Relaxed crystal structures

PaI3 (P63/mmc), relaxed in r2SCAN+rVV10:
{"group": "P6_3/mmc", "cell": {"a": 10.645, "c": 3.96}, "sites": [["Pa", "2c", "1/3", "2/3", 0.25], ["I", "6h", 0.7976, 0.5952, 0.25]]}

YCl3 (P63/mmc), relaxed in r2SCAN+rVV10:
{"group": "P6_3/mmc", "cell": {"a": 9.015, "c": 3.597}, "sites": [["Y", "2c", "1/3", "2/3", 0.25], ["Cl", "6h", 0.792, 0.584, 0.25]]}

TaF3 (P-1), relaxed in r2SCAN+rVV10:
{"group": "P-1", "cell": {"a": 7.251, "b": 8.165, "c": 9.243, "alpha": 76.75, "beta": 68.9, "gamma": 69.67}, "sites": [["Ta", "2i", 0.0005, 0.0663, 0.3339], ["Ta", "2i", 0.0828, 0.2789, 0.9799], ["Ta", "2i", 0.2663, 0.7406, 0.4496], ["Ta", "2i", 0.3081, 0.2981, 0.5766], ["F", "2i", 0.0356, 0.3818, 0.7692], ["F", "2i", 0.1343, 0.2563, 0.1897], ["F", "2i", 0.145, 0.8104, 0.8372], ["F", "2i", 0.1617, 0.8055, 0.2626], ["F", "2i", 0.1712, 0.5002, 0.95], ["F", "2i", 0.1779, 0.5185, 0.4556], ["F", "2i", 0.1844, 0.0343, 0.9894], ["F", "2i", 0.2286, 0.0784, 0.6377], ["F", "2i", 0.3025, 0.9866, 0.34], ["F", "2i", 0.3488, 0.5245, 0.6207], ["F", "2i", 0.3599, 0.2305, 0.7937], ["F", "2i", 0.4239, 0.2295, 0.3789]]}

TaF3 (P63/mmc), no spin, relaxed in r2SCAN+rVV10:
{"group": "P6_3/mmc", "cell": {"a": 6.935, "c": 2.828}, "sites": [["Ta", "2c", "1/3", "2/3", 0.25], ["F", "6h", 0.7937, 0.5874, 0.25]]}

LaCl3 (P63/mmc), relaxed in r2SCAN+rVV10:
{"group": "P6_3/mmc", "cell": {"a": 8.719, "c": 3.956}, "sites": [["La", "2c", "1/3", "2/3", 0.25], ["Cl", "6h", 0.7993, 0.5986, 0.25]]}

YF3 (P63/mmc), relaxed in r2SCAN+rVV10:
{"group": "P6_3/mmc", "cell": {"a": 5.077, "c": 3.871}, "sites": [["Y", "2c", "1/3", "2/3", 0.25], ["F", "6h", 0.8204, 0.6408, 0.25]]}

ScF3 (P63/mmc), no spin, relaxed in r2SCAN+rVV10:
{"group": "P6_3/mmc", "cell": {"a": 6.93, "c": 2.916}, "sites": [["Sc", "2c", "1/3", "2/3", 0.25], ["F", "6h", 0.7856, 0.5712, 0.25]]}

UO3 (P63/mmc), relaxed in r2SCAN+rVV10:
{"group": "P6_3/mmc", "cell": {"a": 6.72, "c": 3.157}, "sites": [["U", "2c", "1/3", "2/3", 0.25], ["O", "6h", 0.7873, 0.5746, 0.25]]}

ThCl3 (P63/mmc), relaxed in r2SCAN+rVV10:
{"group": "P6_3/mmc", "cell": {"a": 9.206, "c": 3.542}, "sites": [["Th", "2c", "1/3", "2/3", 0.25], ["Cl", "6h", 0.8006, 0.6012, 0.25]]}

HfS3 (P63/mmc), relaxed in r2SCAN+rVV10:
{"group": "P6_3/mmc", "cell": {"a": 7.7, "c": 3.409}, "sites": [["Hf", "2c", "1/3", "2/3", 0.25], ["S", "6h", 0.8072, 0.6144, 0.25]]}

ScF3 (P63/mmc), relaxed in r2SCAN+rVV10:
{"group": "P6_3/mmc", "cell": {"a": 6.93, "c": 2.916}, "sites": [["Sc", "2c", "1/3", "2/3", 0.25], ["F", "6h", 0.7856, 0.5712, 0.25]]}

LuCl3 (P63/mmc), relaxed in r2SCAN+rVV10:
{"group": "P6_3/mmc", "cell": {"a": 9.022, "c": 3.485}, "sites": [["Lu", "2c", "1/3", "2/3", 0.25], ["Cl", "6h", 0.7902, 0.5804, 0.25]]}
